Relaxed structures from a DFT study of an ordered monolayer of the thiol C12H10S (R-SH → RS* + ½ H2, R = biphenyl-4-yl) on bare Pt(111)

They can include metastable forms, forms that only their symmetry keeps from distorting, and reference structures, such as a clean host or a free molecule. Many lattices were held, and may come from another functional. Learned potentials proposed many of the starting structures, and made any amorphous part.

A slab (24 C, 18 H, 24 Pt and 2 S atoms), relaxed in rev-vdW-DF2 with the first 12 atoms held:
68
Lattice="-8.3268 0 0 0 -4.8075 0 0 0 36" pbc="T T F"
Pt -5.551 -3.205 1
Pt -2.776 -3.205 1
Pt 0 -3.205 1
Pt -6.939 -0.801 1
Pt -4.163 -0.801 1
Pt -1.388 -0.801 1
Pt -6.939 -4.006 3.266
Pt -4.163 -4.006 3.266
Pt -1.388 -4.006 3.266
Pt -5.551 -1.603 3.266
Pt -2.776 -1.603 3.266
Pt 0 -1.603 3.266
Pt -5.552 -0.009 5.549
Pt -8.319 -4.784 5.562
Pt -6.913 -2.415 5.556
Pt -4.15 -2.382 5.562
Pt -1.392 -2.403 5.566
Pt -2.75 -0.001 5.57
Pt -8.302 -3.302 7.876
Pt -5.613 -3.177 7.872
Pt -2.667 -3.135 7.884
Pt -4.161 -0.907 7.871
Pt -6.846 -0.768 7.856
Pt -1.464 -0.732 7.887
S -4.141 -4.026 9.399
S -0.02 -1.609 9.402
H -1.537 -4.75 11.205
C -4.345 -4.026 11.163
C -0.208 -1.65 11.167
H -5.67 -0.931 11.176
H -7.235 -3.368 11.392
H -3.043 -2.316 11.413
C -1.007 -0.692 11.802
C -5.152 -0.181 11.782
C -3.668 -3.06 11.915
C -7.849 -2.622 11.905
C -1.106 -0.708 13.191
C -5.267 -0.173 13.171
C -3.809 -3.059 13.301
C -7.974 -2.631 13.292
H -1.728 -4.766 13.688
H -5.891 -0.929 13.655
H -7.45 -3.399 13.867
H -3.286 -2.299 13.887
C -4.598 -4.022 13.951
C -0.431 -1.673 13.957
C -4.716 -4.027 15.437
C -0.543 -1.67 15.443
H -1.855 -3.389 15.543
H -6.026 -2.306 15.522
H -7.568 -4.766 15.706
H -3.415 -0.93 15.713
C -5.5 -3.071 16.098
C -1.329 -2.619 16.112
C -8.195 -0.703 16.203
C -4.04 -0.18 16.204
C -5.622 -3.086 17.489
C -1.454 -2.59 17.502
C -8.307 -0.684 17.594
C -4.148 -0.185 17.595
H -2.083 -3.333 17.996
H -6.247 -2.335 17.976
H -7.771 -4.727 18.161
C -4.944 -4.045 18.242
C -0.78 -1.622 18.247
H -3.611 -0.942 18.169
H -5.036 -4.056 19.331
H -0.877 -1.599 19.336

A slab (24 Pt atoms), relaxed in rev-vdW-DF2 with the first 12 atoms held:
24
Lattice="-8.3268 0 0 0 -4.8075 0 0 0 36" pbc="T T F"
Pt -5.551 -3.205 1
Pt -2.776 -3.205 1
Pt 0 -3.205 1
Pt -6.939 -0.801 1
Pt -4.163 -0.801 1
Pt -1.388 -0.801 1
Pt -6.939 -4.006 3.266
Pt -4.163 -4.006 3.266
Pt -1.388 -4.006 3.266
Pt -5.551 -1.602 3.266
Pt -2.776 -1.602 3.266
Pt 0 -1.602 3.266
Pt -5.551 -4.803 5.541
Pt -2.776 -4.802 5.541
Pt 0 -4.802 5.541
Pt -6.939 -2.399 5.54
Pt -4.163 -2.399 5.541
Pt -1.389 -2.399 5.541
Pt -5.552 -3.195 7.844
Pt -2.777 -3.195 7.844
Pt 0 -3.196 7.844
Pt -6.94 -0.792 7.844
Pt -4.165 -0.791 7.844
Pt -1.388 -0.791 7.844

A slab (24 C, 18 H, 24 Pt and 2 S atoms), relaxed in rev-vdW-DF2 with the first 12 atoms held:
68
Lattice="-1.3878 7.2112 0 -5.5512 0 0 0 0 36" pbc="T T F"
Pt -5.551 1.603 1
Pt -2.776 1.603 1
Pt -4.163 4.006 1
Pt -1.388 4.006 1
Pt -5.551 6.41 1
Pt -2.776 6.41 1
Pt -4.163 0.801 3.266
Pt -1.388 0.801 3.266
Pt -5.551 3.205 3.266
Pt -2.776 3.205 3.266
Pt -4.163 5.609 3.266
Pt -1.388 5.609 3.266
Pt -2.793 0.004 5.543
Pt -1.383 2.368 5.53
Pt -5.55 4.787 5.528
Pt -2.8 4.775 5.515
Pt -6.909 7.202 5.555
Pt -4.157 2.396 5.72
Pt -2.792 6.376 7.747
Pt -1.447 4.006 7.762
Pt -5.595 6.438 7.911
Pt -5.534 1.649 7.963
Pt -2.83 1.644 7.992
Pt -4.183 4.028 8.024
S -1.393 1.116 9.684
S -5.362 4.998 9.754
H -2.582 5.963 10.815
H -3.442 2.866 10.897
C -1.446 2.101 11.168
C -4.637 5.51 11.307
C -2.634 2.688 11.613
C -3.342 5.949 11.598
H -5.003 1.453 11.714
C -0.374 1.931 12.056
H -0.988 4.956 12.152
C -5.556 5.379 12.359
C -3.025 6.329 12.902
C -2.776 3.017 12.962
H -2.014 6.68 13.092
H -3.703 3.485 13.299
C -0.523 2.295 13.388
C -5.219 5.741 13.655
C -1.739 2.794 13.884
C -3.94 6.241 13.969
H -5.245 2.126 14.075
H -5.973 5.604 14.43
H -0.206 0.147 14.893
C -1.919 3.054 15.329
H -3.886 2.171 15.422
C -3.567 6.592 15.361
H -5.493 3.866 15.635
C -2.319 7.158 15.681
C -3.109 2.694 15.982
C -0.895 3.617 16.105
H -5.44 5.954 16.248
C -4.456 6.376 16.431
C -0.602 0.294 16.989
H -5.182 0.748 17.19
C -3.282 2.925 17.345
C -1.075 3.872 17.464
C -4.121 6.703 17.742
H -4.21 2.62 17.831
C -1.497 0.066 18.033
H -5.821 4.339 18.036
C -2.273 3.536 18.091
H -4.845 6.523 18.542
H -1.238 0.346 19.057
H -2.416 3.734 19.156

A slab (24 C, 18 H, 24 Pt and 2 S atoms), relaxed in rev-vdW-DF2 with the first 12 atoms held:
68
Lattice="-1.3878 7.2112 0 -5.5512 0 0 0 0 36" pbc="T T F"
Pt -5.551 1.603 1
Pt -2.776 1.603 1
Pt -4.163 4.006 1
Pt -1.388 4.006 1
Pt -5.551 6.41 1
Pt -2.776 6.41 1
Pt -4.163 0.801 3.266
Pt -1.388 0.801 3.266
Pt -5.551 3.205 3.266
Pt -2.776 3.205 3.266
Pt -4.163 5.609 3.266
Pt -1.388 5.609 3.266
Pt -1.387 2.41 5.541
Pt -5.548 4.831 5.507
Pt -2.784 4.829 5.498
Pt -2.78 0.023 5.567
Pt -4.166 2.38 5.63
Pt -1.39 7.205 5.667
Pt -4.182 4.115 7.81
Pt -1.398 4.165 7.777
Pt -2.774 6.536 7.916
Pt -5.53 1.799 7.977
Pt -2.808 1.811 7.979
Pt -5.631 6.578 7.965
S -4.231 5.839 9.623
S -1.355 1.676 9.789
C -1.104 2.923 11.033
H -4.572 2.423 11.108
H -4.813 0.189 11.168
H -3.124 3.648 11.22
C -4.173 6.685 11.196
H -2.117 6.127 11.467
C -5.396 2.899 11.641
C -2.158 3.54 11.71
C -3.918 0.044 11.776
C -2.991 6.582 11.931
C -5.225 3.366 12.937
C -1.97 4 13.012
C -3.871 0.452 13.108
C -2.955 7.003 13.253
H -4.245 3.251 13.39
H -4.744 0.931 13.546
H -2.813 4.464 13.517
C -6.293 3.896 13.682
H -2.044 6.855 13.832
C -2.707 0.318 13.88
C -6.152 4.265 15.112
C -2.679 0.686 15.309
H -0.679 1.503 15.26
H -2.572 5.17 15.317
H -4.161 3.413 15.358
H -6.046 7.143 15.723
C -4.991 3.936 15.84
C -1.649 4.883 15.823
C -1.537 1.261 15.888
C -3.78 0.425 16.138
C -1.501 1.566 17.247
C -4.89 4.2 17.205
C -1.549 5.146 17.188
C -3.739 0.717 17.5
H -0.615 2.042 17.664
H -3.983 3.903 17.735
H -2.379 5.646 17.695
C -5.945 4.802 17.89
H -4.599 0.476 18.126
C -2.6 1.293 18.062
H -5.864 5.004 18.962
H -2.567 1.53 19.128

A slab (24 Pt atoms), relaxed in rev-vdW-DF2 with the first 12 atoms held:
24
Lattice="-1.3878 7.2112 0 -5.5512 0 0 0 0 36" pbc="T T F"
Pt -5.551 1.603 1
Pt -2.776 1.603 1
Pt -4.163 4.006 1
Pt -1.388 4.006 1
Pt -5.551 6.41 1
Pt -2.776 6.41 1
Pt -4.163 0.801 3.266
Pt -1.388 0.801 3.266
Pt -5.551 3.205 3.266
Pt -2.776 3.205 3.266
Pt -4.163 5.609 3.266
Pt -1.388 5.609 3.266
Pt -4.154 2.336 5.545
Pt -1.379 2.339 5.548
Pt -5.542 4.741 5.546
Pt -2.766 4.743 5.549
Pt -4.156 7.142 5.549
Pt -1.381 7.144 5.547
Pt -5.544 1.472 7.856
Pt -2.766 1.474 7.857
Pt -4.155 3.878 7.855
Pt -1.378 3.879 7.857
Pt -5.544 6.28 7.859
Pt -2.768 6.283 7.864

A slab (24 C, 18 H, 28 Pt and 2 S atoms), relaxed in rev-vdW-DF2 with the first 14 atoms held:
72
Lattice="-9.7146 -2.4037 0 0 -4.8075 0 0 0 36" pbc="T T F"
Pt -6.939 -5.609 1
Pt -4.163 -5.609 1
Pt -8.327 -3.205 1
Pt -5.551 -3.205 1
Pt -2.776 -3.205 1
Pt 0 -3.205 1
Pt -1.388 -0.801 1
Pt -8.327 -6.41 3.266
Pt -6.939 -4.006 3.266
Pt -4.163 -4.006 3.266
Pt -1.388 -4.006 3.266
Pt -5.551 -1.603 3.266
Pt -2.776 -1.603 3.266
Pt 0 -1.603 3.266
Pt -2.803 -4.808 5.541
Pt -6.955 -2.414 5.549
Pt -0.039 -0.017 5.516
Pt -8.33 -4.854 5.558
Pt -5.596 -4.792 5.581
Pt -4.173 -2.45 5.584
Pt -1.434 -2.37 5.581
Pt -4.297 -5.673 7.77
Pt -8.492 -3.286 7.807
Pt -0.115 -3.259 7.79
Pt -7.154 -5.685 7.967
Pt -5.707 -3.34 7.963
Pt -2.961 -3.261 7.979
Pt -1.521 -0.919 7.95
S -1.742 -4.237 9.714
S -6.228 -1.992 9.757
H -3.617 -1.723 10.322
C -7.253 -2.864 10.929
H -8.907 -6.277 10.969
C -2.666 -4.782 11.144
H -5.711 -4.368 11.16
C -3.478 -1.105 11.214
C -8.443 -2.338 11.445
C -6.643 -3.959 11.562
C -2.434 -4.028 12.306
H -1.784 -3.149 12.265
H -4.695 -2.357 12.437
C -4.07 -1.463 12.422
C -8.998 -2.9 12.596
C -7.221 -4.522 12.693
H -0.179 -4.846 13.017
H -6.742 -5.394 13.142
C -8.406 -3.998 13.248
C -3.015 -4.405 13.51
C -3.839 -5.545 13.608
H -5.608 -2.8 14.114
H -1.273 -1.371 14.174
H -2.798 -3.797 14.388
C -8.994 -4.58 14.476
C -0.627 -1.966 14.823
C -4.368 -1.194 14.914
C -5.253 -2.289 15.012
H -7.165 -5.546 15.125
C -8.218 -5.372 15.344
C -1.167 -2.524 15.983
C -3.97 -5.385 16.117
H -3.269 -4.55 16.1
C -5.708 -2.743 16.249
H -2.212 -2.333 16.233
H -6.399 -3.588 16.288
C -8.761 -5.942 16.493
C -0.385 -3.319 16.822
H -8.13 -6.558 17.137
C -4.427 -5.837 17.353
C -5.298 -2.118 17.428
H -0.815 -3.764 17.723
H -4.095 -5.333 18.264
H -5.654 -2.477 18.397

A slab (24 C, 18 H, 28 Pt and 2 S atoms), relaxed in rev-vdW-DF2 with the first 14 atoms held:
72
Lattice="-9.7146 -2.4037 0 0 -4.8075 0 0 0 36" pbc="T T F"
Pt -6.939 -5.609 1
Pt -4.163 -5.609 1
Pt -8.327 -3.205 1
Pt -5.551 -3.205 1
Pt -2.776 -3.205 1
Pt 0 -3.205 1
Pt -1.388 -0.801 1
Pt -8.327 -6.41 3.266
Pt -6.939 -4.006 3.266
Pt -4.163 -4.006 3.266
Pt -1.388 -4.006 3.266
Pt -5.551 -1.603 3.266
Pt -2.776 -1.603 3.266
Pt 0 -1.603 3.266
Pt -2.767 -4.806 5.526
Pt -6.978 -2.378 5.529
Pt -4.168 -2.397 5.497
Pt -1.366 -2.376 5.521
Pt -8.306 -4.758 5.612
Pt -5.547 -4.842 5.599
Pt -0.017 -4.802 5.637
Pt -5.533 -3.172 7.746
Pt -2.764 -3.173 7.74
Pt -4.185 -5.559 7.905
Pt -0.018 -3.104 7.853
Pt -6.915 -5.56 7.97
Pt -8.342 -3.172 8.015
Pt -1.354 -0.688 7.987
S -2.851 -1.197 9.743
S -7.325 -2.117 9.791
H -4.566 -3.509 10.069
H -0.483 -4.507 10.773
C -8.253 -5.991 10.992
C -4.192 -3.85 11.042
C -3.309 -4.933 11.107
C -9.581 -6.222 11.358
H -6.432 -4.916 11.441
C -7.468 -5.099 11.737
H -5.352 -2.416 12.101
C -4.649 -3.245 12.209
C -2.894 -5.39 12.369
H -2.2 -1.422 12.436
C -0.38 -3.174 12.483
H -1.413 -3.382 12.762
C -7.993 -4.465 12.855
C -9.319 -4.702 13.268
H -7.341 -3.808 13.435
C -3.371 -4.792 13.529
C -4.271 -3.706 13.487
H -5.939 -1.525 13.734
H -3.028 -5.2 14.481
C -0.123 -1.695 14.517
H -8.367 -2.506 14.587
C -4.817 -3.106 14.727
C -5.682 -1.993 14.687
H -1.741 -3.114 14.789
C -9.199 -2.988 15.102
C -1.228 -2.241 15.196
C -6.234 -6.266 15.849
H -6.904 -5.404 15.778
C -4.522 -3.646 15.994
H -3.86 -4.509 16.086
C -9.614 -2.475 16.328
C -1.657 -1.716 16.416
H -9.095 -6.422 16.755
H -2.513 -2.167 16.921
C -0.989 -0.636 16.995
C -5.939 -2.019 17.094
C -5.075 -3.113 17.158
H -1.32 -5.039 17.955
H -6.378 -1.604 18.005
H -4.835 -3.568 18.122

A slab (24 C, 18 H, 28 Pt and 2 S atoms), relaxed in rev-vdW-DF2 with the first 14 atoms held:
72
Lattice="-9.7146 -2.4037 0 0 -4.8075 0 0 0 36" pbc="T T F"
Pt -6.939 -5.609 1
Pt -4.163 -5.609 1
Pt -8.327 -3.205 1
Pt -5.551 -3.205 1
Pt -2.776 -3.205 1
Pt 0 -3.205 1
Pt -1.388 -0.801 1
Pt -8.327 -6.41 3.266
Pt -6.939 -4.006 3.266
Pt -4.163 -4.006 3.266
Pt -1.388 -4.006 3.266
Pt -5.551 -1.603 3.266
Pt -2.776 -1.603 3.266
Pt 0 -1.603 3.266
Pt -5.553 -4.802 5.518
Pt -0.026 -4.782 5.528
Pt -6.954 -2.382 5.5
Pt -8.321 -4.825 5.629
Pt -2.799 -4.783 5.591
Pt -4.125 -2.382 5.577
Pt -1.378 -2.366 5.589
Pt -5.627 -3.129 7.735
Pt -8.31 -3.113 7.821
Pt -1.378 -0.874 7.849
Pt -9.578 -5.516 7.931
Pt -4.182 -5.464 7.931
Pt -6.947 -5.513 7.978
Pt -2.947 -3.066 7.955
S -1.404 -3.968 9.334
S -5.565 -5.911 9.776
H -7.45 -3.624 10.411
C -5.705 -4.709 11.085
C -1.335 -3.867 11.104
H -2.687 -2.193 11.146
C -6.733 -3.768 11.229
H -9.703 -3.148 11.294
C -2.085 -2.881 11.748
C -0.563 -4.785 11.823
H -4.003 -5.635 12.048
C -4.797 -4.889 12.139
C -6.823 -3.009 12.397
H -7.616 -2.263 12.46
C -2.07 -2.826 13.139
C -0.572 -4.721 13.215
C -4.912 -4.145 13.302
C -5.918 -3.174 13.466
H -2.674 -2.075 13.657
H -9.697 -3.039 13.788
C -1.333 -3.753 13.892
H -7.546 -5.815 14.031
H -4.192 -4.331 14.097
C -6.016 -2.393 14.723
C -6.916 -6.126 14.869
C -1.396 -3.731 15.38
H -2.741 -5.427 15.535
H -0.087 -2.03 15.575
H -4.504 -3.539 15.788
C -5.206 -2.708 15.833
C -6.997 -5.413 16.064
C -2.183 -4.659 16.08
H -7.675 -4.562 16.14
C -0.688 -2.768 16.11
C -5.297 -2.003 17.031
C -6.197 -5.752 17.157
C -2.266 -4.613 17.472
C -0.742 -2.743 17.504
H -4.661 -2.298 17.87
H -2.894 -5.337 17.995
H -6.266 -5.183 18.087
H -0.172 -1.989 18.053
C -1.539 -3.661 18.189
H -1.593 -3.636 19.28

A slab (12 C, 9 H, 16 Pt and 1 S atoms), relaxed in rev-vdW-DF2 with the first 8 atoms held:
38
Lattice="2.7756 4.8075 0 -2.7756 4.8075 0 0 0 36" pbc="T T F"
Pt 0 1.603 1
Pt -1.388 4.006 1
Pt 1.388 4.006 1
Pt 0 6.41 1
Pt 0 3.205 3.266
Pt -1.388 5.609 3.266
Pt 1.388 5.609 3.266
Pt 0 8.012 3.266
Pt -0.008 0.05 5.523
Pt 0.001 4.86 5.526
Pt -1.391 2.449 5.559
Pt 1.385 2.413 5.644
Pt -1.39 4.199 7.805
Pt 1.376 4.181 7.811
Pt 0.027 1.8 7.973
Pt -0.046 6.623 7.987
S 1.38 6.3 9.775
H -0.492 8.458 10.495
C -1.272 2.914 10.858
C 0.402 8.541 11.118
H 0.746 2.389 11.439
C -0.109 3.04 11.634
C -2.313 4.658 12.156
H 2.377 5.302 12.342
C -0.061 3.971 12.666
C -1.162 4.801 12.946
H 0.829 4.018 13.299
H 0.87 6.506 13.518
C -1.101 5.783 14.049
C 0.047 6.57 14.235
H -0.295 0.529 14.824
C 0.605 1.136 14.945
C 0.131 7.47 15.296
H -1.748 3.274 15.41
C 0.695 2.026 16.015
C -0.928 7.601 16.197
H -0.139 2.113 16.716
H 1.918 3.496 17.031

A slab (12 C, 9 H, 16 Pt and 1 S atoms), relaxed in rev-vdW-DF2 with the first 8 atoms held:
38
Lattice="-5.5512 0 0 0 -4.8075 0 0 0 36" pbc="T T F"
Pt -2.776 -3.205 1
Pt 0 -3.205 1
Pt -4.163 -0.801 1
Pt -1.388 -0.801 1
Pt -4.163 -4.006 3.266
Pt -1.388 -4.006 3.266
Pt -2.776 -1.603 3.266
Pt 0 -1.603 3.266
Pt -5.542 -4.8 5.525
Pt -2.78 -4.796 5.527
Pt -1.389 -2.409 5.537
Pt -4.162 -2.433 5.669
Pt -4.156 -0.68 7.848
Pt -1.386 -0.729 7.756
Pt -5.518 -3.1 7.971
Pt -2.805 -3.07 8.002
S -1.362 -3.435 9.786
H -4.759 -1.471 10.325
C -1.191 -2.081 10.94
C -0.006 -1.348 11.067
H -3.137 -2.468 11.797
C -2.208 -1.897 11.885
C -5.407 -0.441 12.11
H -4.47 -4.689 12.152
C -2.042 -0.992 12.927
C -0.858 -0.242 13.08
H -4.293 -3.351 13.553
H -2.861 -0.884 13.641
C -0.673 -4.107 14.21
C -5.073 -3.302 14.315
H -2.542 -4.589 15.214
C -1.634 -3.985 15.233
C -4.897 -2.419 15.379
H -3.989 -1.812 15.429
C -1.461 -3.099 16.295
C -0.315 -2.306 16.376
H -2.233 -3.03 17.066
H -0.181 -1.602 17.201

A slab (12 C, 9 H, 16 Pt and 1 S atoms), relaxed in rev-vdW-DF2 with the first 8 atoms held:
38
Lattice="-5.5512 0 0 0 -4.8075 0 0 0 36" pbc="T T F"
Pt -2.776 -3.205 1
Pt 0 -3.205 1
Pt -4.163 -0.801 1
Pt -1.388 -0.801 1
Pt -4.163 -4.006 3.266
Pt -1.388 -4.006 3.266
Pt -2.776 -1.603 3.266
Pt 0 -1.603 3.266
Pt -2.84 -0.05 5.524
Pt -1.411 -2.488 5.572
Pt -4.226 -2.402 5.595
Pt -0.047 -0.041 5.56
Pt -2.929 -3.324 7.81
Pt -1.601 -0.93 7.808
Pt -0.217 -3.338 7.986
Pt -4.361 -0.995 7.985
S -4.704 -4.383 9.788
H -1.416 -1.662 10.184
C -0.388 -4.753 11.031
C -1.354 -0.959 11.027
C -0.303 -3.896 12.138
H -5.104 -3.101 12.138
H -2.925 -1.933 12.098
C -2.214 -1.102 12.115
C -1.17 -4.04 13.21
C -2.137 -0.255 13.24
H -4.545 -1.562 13.427
H -1.097 -3.333 14.038
C -4.19 -1.175 14.384
C -2.986 -0.449 14.439
H -0.358 -1.917 15.456
C -4.968 -1.366 15.525
C -2.601 -4.727 15.688
H -1.657 -4.187 15.783
C -4.575 -0.828 16.751
C -3.386 -0.099 16.825
H -5.193 -0.973 17.64
H -3.062 -4.476 17.776
